Relaxed point defects in CdZn4Te4S (I-4)

Each is one defect in a periodic cell, named by the atoms that it adds and removes. Nearby atoms may have rearranged, and its site needn't be the most stable one. Unless it was free, the lattice is the bulk crystal's, which may come from another functional.

One S vacancy (Cd5S4Te20Zn20, charge +2), relaxed in r2SCAN+rVV10:
49
Lattice="0 9.504 0 -9.504 0 0 -4.752 4.752 15.0509" pbc="T T T"
Te -7.437 0.955 1.546
Te -3.797 2.691 1.456
Te -5.694 6.819 1.453
Te -2.056 8.553 1.556
Cd -4.753 4.748 3.013
Zn -6.465 8.659 3.169
Zn -3.041 10.351 3.18
Zn -8.392 2.483 3.325
Zn -1.108 7.005 3.32
Te -10.593 2.04 4.481
Te -8.41 7.456 4.468
S -4.755 9.502 4.524
Te -6.709 3.758 4.711
Te -2.792 5.737 4.711
Zn -3.932 7.789 5.928
Zn -5.574 11.209 5.933
Cd -9.505 9.49 6.097
Zn -11.217 3.885 6.269
Zn -7.786 5.615 6.262
Te -3.71 2.702 7.464
Te -5.789 6.792 7.462
S -9.5 4.752 7.56
Te -11.563 8.473 7.629
Te -7.451 10.525 7.628
Zn -8.625 3.006 8.873
Zn -10.378 6.495 8.872
Cd -4.751 4.746 9.032
Zn -6.503 8.632 9.182
Zn -2.993 10.37 9.184
Te -8.483 7.449 10.427
Te -10.519 11.557 10.428
S -4.748 9.502 10.489
Te -6.794 3.708 10.6
Te -12.21 5.79 10.594
Zn -3.878 7.793 11.788
Zn -5.613 11.209 11.792
Cd -9.5 9.502 11.968
Zn -11.212 3.931 12.123
Zn -7.792 5.573 12.122
Te -5.735 6.707 13.335
Te -13.261 12.302 13.341
S -9.5 4.751 13.526
Te -11.542 8.414 13.583
Te -7.456 10.596 13.585
Zn -7.017 8.383 14.724
Zn -11.98 10.626 14.727
Zn -10.344 6.46 14.877
Zn -8.648 12.551 14.882
Cd -4.749 4.75 15.044

One S vacancy (Cd5S4Te20Zn20, charge -2), relaxed in r2SCAN+rVV10:
49
Lattice="0 9.504 0 -9.504 0 0 -4.752 4.752 15.0509" pbc="T T T"
Zn -1.159 3.57 0.679
Zn -8.378 5.923 0.739
Te -3.709 2.743 1.365
Te -5.793 6.767 1.367
Te -7.433 0.931 1.589
Te -2.062 8.579 1.581
Zn -9.004 2.984 2.363
Zn -10.01 6.556 2.426
Cd -4.742 4.76 3.013
Zn -6.406 8.576 3.16
Zn -3.07 10.448 3.157
Te -10.517 2.015 4.429
Te -6.942 3.692 4.408
Te -2.545 5.822 4.416
Te -8.458 7.511 4.449
S -4.739 9.513 4.54
Zn -3.813 7.711 5.786
Zn -5.68 11.305 5.782
Zn -11.239 3.938 6.076
Zn -7.754 5.565 6.079
Cd -9.507 9.51 6.051
Te -3.738 2.742 7.379
Te -5.748 6.76 7.38
S -9.498 4.751 7.507
Te -11.565 8.468 7.625
Te -7.436 10.544 7.619
Zn -8.646 3.022 8.879
Zn -10.36 6.473 8.882
Cd -4.753 4.746 9.054
Zn -6.464 8.609 9.164
Zn -3.042 10.392 9.173
Te -8.505 7.509 10.458
S -4.753 9.497 10.531
Te -10.497 11.484 10.458
Te -6.803 3.7 10.643
Te -12.198 5.778 10.643
Zn -3.823 7.799 11.959
Zn -5.681 11.184 11.969
Zn -11.241 3.853 12.192
Zn -7.771 5.626 12.182
Cd -9.505 9.492 12.256
Te -5.789 6.817 13.421
Te -13.22 12.158 13.433
S -9.505 4.743 13.517
Te -11.647 8.584 13.814
Te -7.364 10.402 13.825
Zn -10.403 6.497 14.872
Zn -8.6 12.495 14.884
Cd -4.74 4.742 14.968

One S vacancy (Cd5S4Te20Zn20, charge +1, atomic moments summing to 0.4 μB), relaxed in r2SCAN+rVV10:
49
Lattice="0 9.504 0 -9.504 0 0 -4.752 4.752 15.0509" pbc="T T T"
Zn -1.644 3.776 0.209
Te -3.737 2.726 1.405
Te -5.698 6.829 1.451
Te -7.439 1.019 1.574
Te -2.05 8.588 1.559
Zn -8.721 2.941 2.809
Cd -4.799 4.712 3.021
Zn -1.098 6.908 3.212
Zn -6.497 8.679 3.169
Zn -3.086 10.416 3.183
Te -10.56 2.034 4.424
Te -8.446 7.453 4.452
S -4.775 9.499 4.529
Te -6.877 3.706 4.564
Te -2.803 5.728 4.685
Zn -3.931 7.781 5.917
Zn -5.648 11.241 5.861
Cd -9.505 9.514 6.057
Zn -11.215 3.851 6.216
Zn -7.773 5.57 6.197
Te -3.742 2.694 7.422
Te -5.798 6.768 7.449
S -9.506 4.746 7.541
Te -11.559 8.477 7.621
Te -7.459 10.532 7.629
Zn -8.63 3.019 8.886
Zn -10.378 6.487 8.871
Cd -4.761 4.718 9.033
Zn -6.502 8.622 9.175
Zn -3.021 10.368 9.181
Te -8.481 7.445 10.436
Te -10.509 11.52 10.438
S -4.76 9.488 10.507
Te -6.795 3.699 10.638
Te -12.214 5.766 10.597
Zn -3.903 7.757 11.825
Zn -5.661 11.172 11.862
Cd -9.438 9.498 12.044
Zn -11.211 3.892 12.137
Zn -7.77 5.602 12.173
Te -5.754 6.769 13.42
Te -13.25 12.24 13.363
S -9.486 4.716 13.527
Te -11.524 8.401 13.579
Te -7.391 10.462 13.717
Zn -10.324 6.432 14.885
Zn -12.083 10.532 14.85
Zn -8.595 12.499 14.866
Cd -14.204 4.748 15.023

One Te vacancy (Cd5S5Te19Zn20, charge +2), loosely relaxed in r2SCAN+rVV10:
49
Lattice="0 9.504 0 -9.504 0 0 -4.752 4.752 15.0509" pbc="T T T"
Zn -1.786 3.899 0.162
Zn -7.778 5.636 0.193
Te -3.785 2.718 1.439
Te -5.801 6.921 1.36
S -9.55 4.8 1.491
Te -2.023 8.518 1.631
Zn -0.906 6.503 2.869
Cd -4.772 4.848 2.976
Zn -8.888 3.415 3.174
Zn -3.051 10.384 3.165
Zn -6.283 8.227 3.504
Te -8.527 7.464 4.449
Te -10.554 1.989 4.456
Te -6.767 3.7 4.565
Te -2.715 5.766 4.616
S -4.727 9.505 4.556
Zn -3.845 7.757 5.927
Zn -5.642 11.21 5.922
Cd -9.483 9.502 6.117
Zn -11.254 3.873 6.209
Zn -7.769 5.594 6.193
Te -3.744 2.706 7.43
Te -5.776 6.785 7.423
S -9.501 4.734 7.519
Te -11.542 8.477 7.652
Te -7.448 10.532 7.656
Zn -8.63 3.026 8.887
Zn -10.361 6.464 8.868
Cd -4.746 4.747 9.021
Zn -6.467 8.621 9.185
Zn -3.03 10.383 9.184
Te -8.488 7.477 10.426
Te -10.519 11.531 10.427
S -4.743 9.495 10.529
Te -6.763 3.709 10.614
Te -12.204 5.767 10.616
Zn -3.849 7.765 11.827
Zn -5.622 11.205 11.869
Cd -9.526 9.495 12.04
Zn -11.205 3.893 12.129
Zn -7.719 5.625 12.095
Te -5.776 6.88 13.419
Te -13.174 12.172 13.418
S -9.438 4.726 13.473
Te -7.469 10.531 13.641
Te -11.591 8.45 13.7
Zn -9.99 6.653 14.535
Cd -5.093 14.083 14.685
Zn -8.572 12.552 14.887

One Te vacancy (Cd5S5Te19Zn20, charge +1, atomic moments summing to 0.4 μB), relaxed in r2SCAN+rVV10:
49
Lattice="0 9.504 0 -9.504 0 0 -4.752 4.752 15.0509" pbc="T T T"
Zn -1.787 3.846 0.093
Zn -7.806 5.688 0.136
Cd -9.009 0.317 0.312
Te -5.754 6.892 1.335
Te -3.817 2.67 1.408
S -9.568 4.785 1.456
Te -1.888 8.585 1.503
Zn -0.945 6.527 2.8
Cd -4.779 4.802 2.947
Zn -8.869 3.267 3.017
Zn -3.045 10.294 3.102
Zn -6.325 8.262 3.414
Te -10.582 1.989 4.422
Te -8.54 7.447 4.417
Te -6.811 3.674 4.516
S -4.75 9.489 4.521
Te -2.729 5.766 4.582
Zn -3.872 7.745 5.902
Zn -5.661 11.206 5.879
Cd -9.508 9.494 6.069
Zn -11.265 3.871 6.178
Zn -7.788 5.576 6.159
Te -3.765 2.701 7.41
Te -5.794 6.771 7.416
S -9.519 4.732 7.508
Te -11.557 8.458 7.64
Te -7.472 10.523 7.631
Zn -8.653 3.019 8.885
Zn -10.368 6.457 8.89
Cd -4.752 4.742 9.034
Zn -6.485 8.626 9.188
Zn -3.046 10.37 9.176
Te -10.552 11.535 10.428
Te -8.472 7.451 10.452
S -4.761 9.514 10.54
Te -6.79 3.701 10.613
Te -12.219 5.771 10.634
Zn -3.929 7.762 11.867
Zn -5.61 11.243 11.919
Cd -9.533 9.491 12.03
Zn -7.705 5.6 12.169
Zn -11.283 13.349 12.181
S -9.484 4.72 13.481
Te -5.725 6.73 13.498
Te -13.291 12.33 13.533
Te -7.485 10.52 13.631
Te -11.609 8.485 13.669
Zn -10.176 6.579 14.614
Zn -8.508 12.592 14.878

One Te vacancy (Cd5S5Te19Zn20, charge -3, atomic moments summing to 0.5 μB), relaxed in r2SCAN+rVV10:
49
Lattice="0 9.504 0 -9.504 0 0 -4.752 4.752 15.0509" pbc="T T T"
Zn -1.703 3.813 0.114
Zn -7.779 5.633 0.058
Zn -5.867 1.166 0.365
Cd -8.665 0.817 1.204
Te -5.67 6.701 1.328
Te -3.785 2.687 1.361
S -9.582 4.902 1.463
Te -1.85 8.661 1.466
Zn -6.473 9.077 2.316
Zn -8.809 2.942 2.575
Zn -10.382 6.652 2.808
Cd -4.754 4.692 3.02
Zn -3.007 10.374 3.115
Te -8.328 7.563 4.206
S -4.833 9.524 4.346
Te -10.578 2.093 4.477
Te -6.92 3.65 4.462
Te -2.713 5.818 4.581
Zn -3.975 7.828 5.745
Zn -5.669 11.212 5.746
Cd -9.484 9.441 5.894
Zn -7.876 5.653 5.988
Zn -11.296 3.908 6.2
Te -3.819 2.706 7.419
Te -5.831 6.796 7.369
S -9.522 4.751 7.525
Te -11.563 8.468 7.553
Te -7.488 10.51 7.596
Zn -8.669 2.998 8.896
Zn -10.386 6.479 8.893
Cd -4.792 4.785 9.027
Zn -6.5 8.629 9.196
Zn -3.029 10.344 9.158
Te -8.481 7.435 10.494
Te -10.544 11.463 10.476
Te -6.797 3.7 10.632
Te -12.218 5.749 10.639
S -4.736 9.471 10.555
Zn -3.918 7.736 12.01
Zn -5.51 11.252 11.955
Cd -9.642 9.381 12.197
Zn -7.71 5.592 12.305
Zn -11.27 13.304 12.262
S -9.482 4.666 13.531
Te -5.657 6.589 13.599
Te -7.439 10.453 13.576
Te -13.314 12.395 13.608
Te -11.581 8.249 13.837
Zn -8.498 12.502 14.889

One interstitial S atom (Cd5S6Te20Zn20, charge -2), loosely relaxed in r2SCAN+rVV10:
51
Lattice="0 9.504 0 -9.504 0 0 -4.752 4.752 15.0509" pbc="T T T"
Cd -0.075 9.503 0.012
Zn -7.753 5.641 0.079
Zn -1.721 3.88 0.192
S -9.495 4.888 1.423
Te -5.834 6.816 1.391
Te -7.559 1.182 1.469
Te -3.712 2.701 1.468
Te -2.086 8.501 1.625
Zn -8.398 3.347 2.818
Zn -0.997 6.455 2.897
Cd -4.673 4.831 2.995
Zn -6.962 8.648 2.975
Zn -3.142 10.322 3.291
Te -10.196 2.371 4.242
S -5.356 9.469 4.272
Te -8.656 7.407 4.464
Te -6.627 3.86 4.667
Te -2.766 5.806 4.703
S -2.635 9.713 5.375
Zn -3.985 7.955 5.68
Zn -5.698 11.157 5.803
Cd -9.717 9.504 6.027
Zn -11.138 3.852 6.124
Zn -7.734 5.677 6.231
Te -3.698 2.623 7.386
Te -5.691 6.848 7.43
S -9.445 4.745 7.595
Te -7.536 10.493 7.609
Te -11.432 8.213 8.046
Zn -8.573 3.005 8.896
Cd -4.635 4.706 8.924
Zn -10.222 6.324 9.156
Zn -6.432 8.668 9.157
Zn -2.928 10.293 9.178
Te -8.331 7.437 10.546
Te -10.494 11.584 10.473
Te -6.712 3.747 10.615
S -4.734 9.527 10.564
Te -12.224 5.676 10.755
Zn -3.849 7.772 11.868
Zn -5.63 11.23 11.896
Cd -9.47 9.506 11.995
Zn -7.692 5.58 12.246
Zn -11.204 13.352 12.278
Te -5.742 6.828 13.468
Te -13.255 12.238 13.46
S -9.459 4.754 13.573
Te -11.499 8.493 13.601
Te -7.471 10.529 13.667
Zn -10.327 6.495 14.914
Zn -8.643 12.524 14.946

One interstitial S atom (Cd5S6Te20Zn20, charge -1, atomic moments summing to 0.7 μB), loosely relaxed in r2SCAN+rVV10:
51
Lattice="0 9.504 0 -9.504 0 0 -4.752 4.752 15.0509" pbc="T T T"
Cd -0.087 0.008 0.009
Zn -7.765 5.664 0.078
Zn -1.761 3.892 0.17
S -9.514 4.876 1.41
Te -5.808 6.807 1.382
Te -7.545 1.151 1.467
Te -3.686 2.666 1.478
Te -2.08 8.517 1.655
Zn -8.503 3.265 2.755
Zn -0.974 6.469 2.871
Cd -4.706 4.773 2.967
Zn -6.826 8.663 2.967
Zn -2.987 10.322 3.427
Te -10.27 2.269 4.275
S -5.196 9.538 4.263
Te -8.586 7.41 4.415
Te -6.719 3.808 4.615
Te -2.755 5.762 4.66
Zn -4.077 7.845 5.597
S -2.536 9.494 5.628
Zn -5.705 11.19 5.808
Cd -9.553 9.48 6.013
Zn -11.187 3.839 6.133
Zn -7.726 5.66 6.188
Te -3.73 2.649 7.392
Te -5.713 6.84 7.418
S -9.448 4.724 7.532
Te -7.508 10.505 7.63
Te -11.515 8.264 8.113
Zn -8.599 3.012 8.899
Cd -4.663 4.729 8.945
Zn -10.181 6.29 9.075
Zn -6.427 8.654 9.178
Zn -2.993 10.392 9.24
Te -8.368 7.462 10.521
Te -10.508 11.614 10.479
Te -6.738 3.767 10.606
S -4.758 9.545 10.584
Te -12.207 5.728 10.702
Zn -3.852 7.791 11.884
Zn -5.654 11.258 11.907
Cd -9.486 9.537 12.01
Zn -7.711 5.605 12.235
Zn -11.212 3.896 12.27
Te -13.263 12.265 13.446
Te -5.752 6.836 13.456
S -9.468 4.783 13.567
Te -11.505 8.509 13.611
Te -7.48 10.561 13.671
Zn -10.314 6.525 14.918
Zn -8.64 12.563 14.944

One interstitial Te atom (Cd5S5Te21Zn20, charge -2), loosely relaxed in r2SCAN+rVV10:
51
Lattice="0 9.504 0 -9.504 0 0 -4.752 4.752 15.0509" pbc="T T T"
Zn -7.833 5.557 0.062
Zn -1.694 3.817 0.207
Te -5.799 6.608 1.247
Te -7.622 1.112 1.446
Te -3.702 2.613 1.44
S -9.5 4.789 1.497
Te -2.089 8.425 1.631
Zn -7.243 8.293 2.608
Zn -8.399 3.226 2.919
Zn -1.056 6.36 2.922
Cd -4.635 4.733 2.995
Zn -3.645 10 3.069
S -5.629 9.028 3.913
Te -10.208 2.355 4.427
Te -8.758 7.375 4.483
Te -6.563 3.754 4.671
Te -2.79 5.767 4.744
Zn -4.21 7.853 5.473
Zn -5.778 10.844 5.482
Te -3.288 10.233 5.57
Cd -9.567 9.637 6.083
Zn -7.672 5.642 6.181
Zn -11.096 3.916 6.352
Te -5.701 6.878 7.43
S -9.325 4.829 7.639
Te -7.35 10.587 7.609
Te -3.611 3.074 7.797
Te -11.32 8.366 7.906
Zn -8.469 3.072 8.908
Zn -10.087 6.515 9.079
Zn -6.341 8.741 9.148
Zn -12.319 10.473 9.165
Cd -4.613 5.078 9.275
S -4.615 9.565 10.532
Te -10.337 11.597 10.528
Te -8.227 7.512 10.561
Te -6.67 3.789 10.695
Te -11.985 5.869 10.824
Zn -3.807 7.844 11.887
Zn -5.56 11.225 11.878
Cd -9.413 9.505 12.07
Zn -7.711 5.606 12.271
Zn -11.164 13.37 12.258
Te -5.713 6.838 13.437
Te -13.215 12.238 13.455
S -9.443 4.749 13.604
Te -11.486 8.492 13.624
Te -7.371 10.5 13.679
Zn -10.37 6.469 14.923
Zn -8.612 12.481 14.899
Cd -4.889 14.235 15.011

One interstitial Te atom (Cd5S5Te21Zn20, charge -1, atomic moments summing to 0.6 μB), loosely relaxed in r2SCAN+rVV10:
51
Lattice="0 9.504 0 -9.504 0 0 -4.752 4.752 15.0509" pbc="T T T"
Zn -1.738 3.855 0.098
Zn -7.805 5.62 0.107
Te -5.839 6.804 1.344
Te -3.753 2.728 1.365
S -9.569 4.836 1.422
Te -7.587 1.114 1.518
Te -2.129 8.401 1.484
Zn -8.463 3.288 2.741
Cd -4.591 4.876 2.946
Zn -0.989 6.467 2.882
Zn -3.47 10.161 2.898
Zn -6.867 8.602 3.007
S -5.25 9.43 4.345
Te -8.56 7.292 4.419
Te -6.547 3.857 4.57
Te -2.734 5.867 4.709
Te -9.668 2.589 4.856
Te -2.209 10.061 5.046
Zn -3.842 8.016 5.794
Zn -5.675 11.22 5.792
Zn -7.695 5.584 6.24
Zn -11.207 4.061 6.31
Cd -9.444 9.07 6.358
Te -3.753 2.722 7.429
Te -5.711 6.854 7.417
S -9.431 4.85 7.696
Te -7.447 10.51 7.663
Te -11.582 8.232 8.007
Zn -8.618 3.016 8.899
Cd -4.74 4.76 9.004
Zn -10.294 6.383 9.206
Zn -6.408 8.649 9.186
Zn -2.997 10.372 9.175
Te -10.531 11.576 10.449
Te -8.371 7.478 10.527
Te -6.781 3.738 10.643
S -4.728 9.522 10.57
Te -12.263 5.674 10.77
Zn -3.877 7.773 11.877
Zn -5.659 11.22 11.881
Cd -9.55 9.492 11.999
Zn -7.769 5.592 12.222
Zn -11.258 13.323 12.268
Te -5.771 6.787 13.427
S -9.523 4.752 13.547
Te -13.291 12.198 13.459
Te -11.563 8.486 13.623
Te -7.505 10.482 13.597
Zn -8.693 12.468 14.818
Zn -10.414 6.477 14.878
Cd -4.834 14.244 15.028

Cd in place of one S atom (Cd6S4Te20Zn20, charge -2), relaxed in r2SCAN+rVV10:
50
Lattice="0 9.504 0 -9.504 0 0 -4.752 4.752 15.0509" pbc="T T T"
Zn -2.197 3.715 0.053
Zn -7.992 5.544 1.273
Te -4.136 2.62 1.401
Te -5.681 6.769 1.498
Te -7.559 0.747 1.62
Te -2.19 8.617 1.576
Cd -0.686 4.294 1.913
Zn -7.802 3.261 2.313
Zn -9.809 6.913 2.263
Cd -4.58 4.795 3.144
Zn -3.024 1.03 3.181
Zn -6.351 8.577 3.276
Te -10.407 2.141 4.288
Te -2.454 5.892 4.524
Te -8.424 7.559 4.541
S -4.67 9.534 4.595
Te -6.66 3.704 4.714
Zn -3.81 7.713 5.844
Cd -9.541 9.628 6.009
Zn -5.557 11.223 5.963
Zn -11.208 3.9 6.068
Zn -7.766 5.611 6.177
Te -5.745 6.792 7.436
Te -3.654 2.735 7.455
S -9.498 4.732 7.536
Te -11.534 8.488 7.631
Te -7.462 10.536 7.66
Zn -8.655 3.011 8.91
Zn -10.402 6.454 8.869
Cd -4.763 4.74 9.047
Zn -6.501 8.617 9.193
Zn -3.035 10.359 9.196
Te -8.531 7.455 10.424
S -4.775 9.498 10.537
Te -10.554 11.513 10.452
Te -6.791 3.68 10.634
Te -12.248 5.791 10.649
Zn -3.909 7.797 11.952
Zn -5.6 11.214 11.973
Zn -7.856 5.558 12.135
Cd -9.71 9.389 12.094
Zn -11.41 13.316 12.196
Te -5.907 6.755 13.378
S -9.601 4.696 13.466
Te -7.607 10.5 13.557
Te -13.235 12.072 13.57
Te -11.712 8.507 13.785
Zn -10.662 6.32 14.803
Zn -8.686 12.526 14.85
Cd -4.879 14.2 14.948

Cd in place of one S atom (Cd6S4Te20Zn20, charge -4), relaxed in r2SCAN+rVV10:
50
Lattice="0 9.504 0 -9.504 0 0 -4.752 4.752 15.0509" pbc="T T T"
Cd -0.027 9.457 0.028
Zn -8.633 5.212 0.652
Te -3.741 2.749 1.311
Te -5.861 6.72 1.37
Te -2.132 8.571 1.647
Te -7.438 0.868 1.653
Zn -7.928 3.467 2.204
Zn -9.701 6.76 2.216
Cd -0.96 4.254 2.457
Cd -4.669 4.798 2.995
Zn -3.066 1.004 3.165
Zn -6.366 8.512 3.19
Te -10.477 1.978 4.464
Te -8.447 7.54 4.528
Te -2.654 5.909 4.605
S -4.736 9.524 4.579
Te -6.709 3.682 4.667
Zn -3.956 7.718 5.897
Zn -5.615 11.22 5.93
Zn -11.305 3.892 6.055
Zn -7.788 5.579 6.119
Cd -9.584 9.486 6.134
Te -3.711 2.688 7.481
S -9.537 4.718 7.491
Te -5.835 6.791 7.495
Te -11.626 8.44 7.71
Te -7.469 10.499 7.684
Zn -8.685 3.002 8.861
Zn -10.382 6.43 8.859
Cd -4.76 4.742 9.036
Zn -6.477 8.627 9.265
Zn -3.046 10.36 9.26
Te -8.512 7.435 10.424
Te -10.548 11.545 10.452
Te -6.829 3.711 10.579
Te -12.217 5.767 10.612
S -4.77 9.503 10.613
Zn -3.851 7.744 11.961
Zn -5.637 11.293 11.976
Cd -9.641 9.402 12.06
Zn -11.346 3.876 12.233
Zn -7.828 5.557 12.174
Te -5.818 6.684 13.356
S -9.551 4.724 13.523
Te -13.218 12.144 13.502
Te -7.61 10.57 13.552
Te -11.612 8.505 13.728
Zn -10.439 6.44 14.92
Zn -5.969 8.907 14.903
Zn -8.709 12.529 14.995

Cd in place of one Te atom (Cd6S5Te19Zn20, charge -2), relaxed in r2SCAN+rVV10:
50
Lattice="0 9.504 0 -9.504 0 0 -4.752 4.752 15.0509" pbc="T T T"
Zn -7.817 5.768 0.131
Cd -8.867 0.88 0.238
Zn -1.912 3.896 0.171
Te -3.95 2.586 1.338
S -9.644 4.91 1.427
Te -5.68 6.781 1.449
Te -1.768 8.713 1.488
Cd -7.049 1.192 2.239
Zn -9.045 2.818 2.367
Zn -0.889 6.64 2.812
Cd -4.766 4.651 3.027
Zn -3.017 10.36 3.133
Zn -6.264 8.615 3.291
Te -8.398 7.388 4.417
Te -10.562 2.065 4.454
Te -6.889 3.606 4.516
Te -2.684 5.763 4.575
S -4.536 9.425 4.694
Zn -5.591 11.217 5.813
Cd -9.445 9.47 5.913
Zn -3.732 7.696 5.994
Zn -7.736 5.519 6.134
Zn -11.206 3.899 6.181
Te -3.737 2.756 7.427
Te -5.743 6.768 7.447
S -9.475 4.739 7.564
Te -7.442 10.505 7.6
Te -11.411 8.481 7.684
Zn -8.605 2.992 8.885
Zn -10.324 6.456 8.948
Cd -4.691 4.775 9.097
Zn -3.007 10.398 9.142
Zn -6.462 8.636 9.184
Te -10.525 11.541 10.426
Te -8.446 7.473 10.484
S -4.731 9.554 10.512
Te -6.749 3.696 10.62
Te -12.175 5.816 10.714
Zn -3.866 7.886 11.94
Zn -5.525 11.253 11.984
Cd -9.536 9.513 12.084
Zn -7.72 5.571 12.189
Zn -11.246 13.311 12.244
Te -5.805 6.875 13.42
S -9.424 4.655 13.474
Te -7.484 10.578 13.636
Te -13.32 12.441 13.568
Te -11.563 8.569 13.696
Zn -10.965 5.99 14.726
Zn -8.501 12.6 15.005

Cd in place of one Te atom (Cd6S5Te19Zn20, charge -4), relaxed in r2SCAN+rVV10:
50
Lattice="0 9.504 0 -9.504 0 0 -4.752 4.752 15.0509" pbc="T T T"
Zn -7.802 5.773 0.09
Zn -1.802 3.882 0.192
Cd -8.816 0.526 0.607
Te -3.835 2.678 1.331
S -9.616 5.031 1.406
Te -5.752 6.792 1.437
Te -1.913 8.656 1.504
Zn -8.897 2.907 2.119
Cd -6.744 1.605 2.205
Zn -0.919 6.666 2.857
Cd -4.805 4.671 3.001
Zn -6.537 8.798 3.093
Zn -3.015 10.422 3.144
Te -10.454 2.099 4.346
Te -8.418 7.372 4.456
Te -2.715 5.757 4.597
S -4.597 9.443 4.628
Te -6.808 3.677 4.687
Zn -5.546 11.216 5.844
Zn -3.764 7.753 5.935
Cd -9.446 9.515 5.881
Zn -11.179 3.846 6.121
Zn -7.735 5.552 6.231
Te -3.683 2.719 7.451
Te -5.727 6.804 7.47
S -9.516 4.731 7.576
Te -7.444 10.507 7.609
Te -11.416 8.477 7.656
Zn -8.621 2.998 8.892
Zn -10.343 6.453 8.948
Cd -4.702 4.757 9.07
Zn -6.488 8.631 9.192
Zn -2.991 10.355 9.174
Te -10.515 11.513 10.448
Te -8.464 7.464 10.492
S -4.733 9.488 10.498
Te -6.765 3.708 10.608
Te -12.185 5.79 10.696
Zn -5.534 11.212 11.92
Zn -3.923 7.827 11.976
Cd -9.568 9.475 12.135
Zn -7.69 5.6 12.237
Zn -11.263 13.306 12.249
S -9.43 4.637 13.455
Te -5.74 6.739 13.51
Te -13.364 12.404 13.501
Te -7.463 10.522 13.606
Te -11.599 8.512 13.696
Zn -11.071 5.896 14.755
Zn -8.571 12.526 14.971

Cd in place of one Te atom (Cd6S5Te19Zn20, charge -3, atomic moments summing to 0.5 μB), relaxed in r2SCAN+rVV10:
50
Lattice="0 9.504 0 -9.504 0 0 -4.752 4.752 15.0509" pbc="T T T"
Zn -7.802 5.76 0.121
Zn -1.886 3.896 0.211
Cd -8.904 0.704 0.377
Te -3.925 2.629 1.343
S -9.628 4.97 1.421
Te -5.71 6.794 1.449
Te -1.837 8.689 1.505
Cd -6.899 1.402 2.182
Zn -8.989 2.856 2.248
Zn -10.388 6.657 2.837
Cd -4.779 4.672 3.025
Zn -3.018 10.411 3.141
Zn -6.356 8.726 3.207
Te -10.506 2.092 4.406
Te -8.389 7.392 4.433
Te -6.849 3.645 4.597
Te -2.687 5.767 4.586
S -4.554 9.438 4.671
Zn -5.561 11.231 5.829
Cd -9.441 9.497 5.9
Zn -3.743 7.72 5.971
Zn -11.192 3.882 6.159
Zn -7.725 5.54 6.176
Te -3.704 2.741 7.447
Te -5.731 6.785 7.46
S -9.489 4.743 7.57
Te -7.432 10.51 7.606
Te -11.408 8.478 7.672
Zn -8.61 2.997 8.884
Zn -10.335 6.452 8.955
Cd -4.697 4.769 9.088
Zn -6.47 8.632 9.187
Zn -2.993 10.375 9.159
Te -10.514 11.523 10.436
Te -8.452 7.467 10.488
S -4.726 9.516 10.498
Te -6.754 3.697 10.615
Te -12.181 5.799 10.711
Zn -5.531 11.214 11.947
Zn -3.898 7.858 11.962
Cd -9.556 9.486 12.121
Zn -7.702 5.584 12.208
Zn -11.251 13.297 12.242
S -9.424 4.641 13.463
Te -5.793 6.834 13.467
Te -13.338 12.395 13.523
Te -7.473 10.549 13.626
Te -11.586 8.526 13.703
Zn -11.084 5.889 14.679
Zn -8.531 12.562 14.989

Zn in place of one S atom (Cd5S4Te20Zn21, charge +2), relaxed in r2SCAN+rVV10:
50
Lattice="0 9.504 0 -9.504 0 0 -4.752 4.752 15.0509" pbc="T T T"
Te -3.798 2.68 1.44
Te -5.689 6.817 1.45
Te -7.442 0.96 1.551
Te -2.04 8.54 1.576
Zn -0.916 4.266 2.267
Cd -4.787 4.726 3.03
Zn -8.473 2.658 3.143
Zn -1.022 6.755 3.087
Zn -6.49 8.639 3.172
Zn -3.064 10.342 3.179
Te -8.46 7.445 4.433
Te -10.584 2.006 4.486
S -4.777 9.498 4.52
Te -6.774 3.743 4.689
Te -2.773 5.74 4.69
Zn -3.943 7.809 5.919
Zn -5.609 11.205 5.915
Cd -9.482 9.436 6.114
Zn -7.805 5.625 6.237
Zn -11.234 3.876 6.271
Te -5.796 6.787 7.441
Te -3.74 2.704 7.455
S -9.511 4.754 7.557
Te -11.578 8.475 7.626
Te -7.461 10.535 7.637
Zn -8.634 3.022 8.894
Zn -10.385 6.495 8.882
Cd -4.766 4.748 9.045
Zn -6.498 8.631 9.179
Zn -3.017 10.378 9.191
Te -8.479 7.45 10.427
Te -10.526 11.549 10.435
S -4.758 9.497 10.507
Te -6.801 3.721 10.633
Te -12.221 5.793 10.607
Zn -3.904 7.781 11.827
Zn -5.641 11.198 11.823
Cd -9.49 9.495 11.986
Zn -11.217 3.925 12.132
Zn -7.785 5.614 12.164
Te -5.766 6.776 13.415
Te -13.266 12.286 13.354
S -9.499 4.747 13.529
Te -11.546 8.431 13.587
Te -7.468 10.565 13.617
Zn -10.374 6.455 14.847
Zn -12.042 10.604 14.792
Zn -8.613 12.556 14.883
Cd -4.755 4.755 15.026
Zn -6.729 8.546 15.001

Zn in place of one S atom (Cd5S4Te20Zn21, charge -2), loosely relaxed in r2SCAN+rVV10:
50
Lattice="0 9.504 0 -9.504 0 0 -4.752 4.752 15.0509" pbc="T T T"
Zn -2.091 3.742 0.163
Zn -8.005 5.531 1.239
Te -4.077 2.624 1.41
Te -5.694 6.764 1.493
Te -7.521 0.752 1.61
Te -2.17 8.612 1.575
Zn -10.039 4.327 1.77
Zn -9.957 6.751 2.313
Zn -7.967 3.21 2.366
Cd -4.594 4.779 3.134
Zn -3.016 1.013 3.189
Zn -6.363 8.567 3.278
Te -10.402 2.179 4.246
Te -2.472 5.886 4.513
Te -8.456 7.541 4.5
S -4.678 9.53 4.593
Te -6.688 3.711 4.689
Zn -3.811 7.71 5.843
Zn -5.57 11.233 5.946
Cd -9.552 9.642 5.956
Zn -11.206 3.901 6.06
Zn -7.783 5.621 6.165
Te -3.663 2.74 7.444
Te -5.755 6.793 7.431
S -9.506 4.737 7.537
Te -11.53 8.501 7.62
Te -7.477 10.533 7.639
Zn -8.658 3.011 8.907
Zn -10.404 6.466 8.872
Cd -4.769 4.744 9.046
Zn -6.511 8.622 9.191
Zn -3.04 10.364 9.193
Te -8.535 7.461 10.439
S -4.78 9.502 10.538
Te -10.555 11.514 10.459
Te -6.796 3.686 10.64
Te -12.251 5.792 10.65
Zn -3.912 7.798 11.959
Zn -5.604 11.216 11.985
Cd -9.689 9.407 12.121
Zn -7.838 5.573 12.155
Zn -11.4 13.319 12.207
Te -5.896 6.778 13.406
S -9.59 4.699 13.474
Te -7.577 10.483 13.598
Te -13.232 12.069 13.587
Te -11.712 8.518 13.797
Zn -10.613 6.351 14.813
Zn -8.673 12.522 14.856
Cd -4.856 14.216 14.958
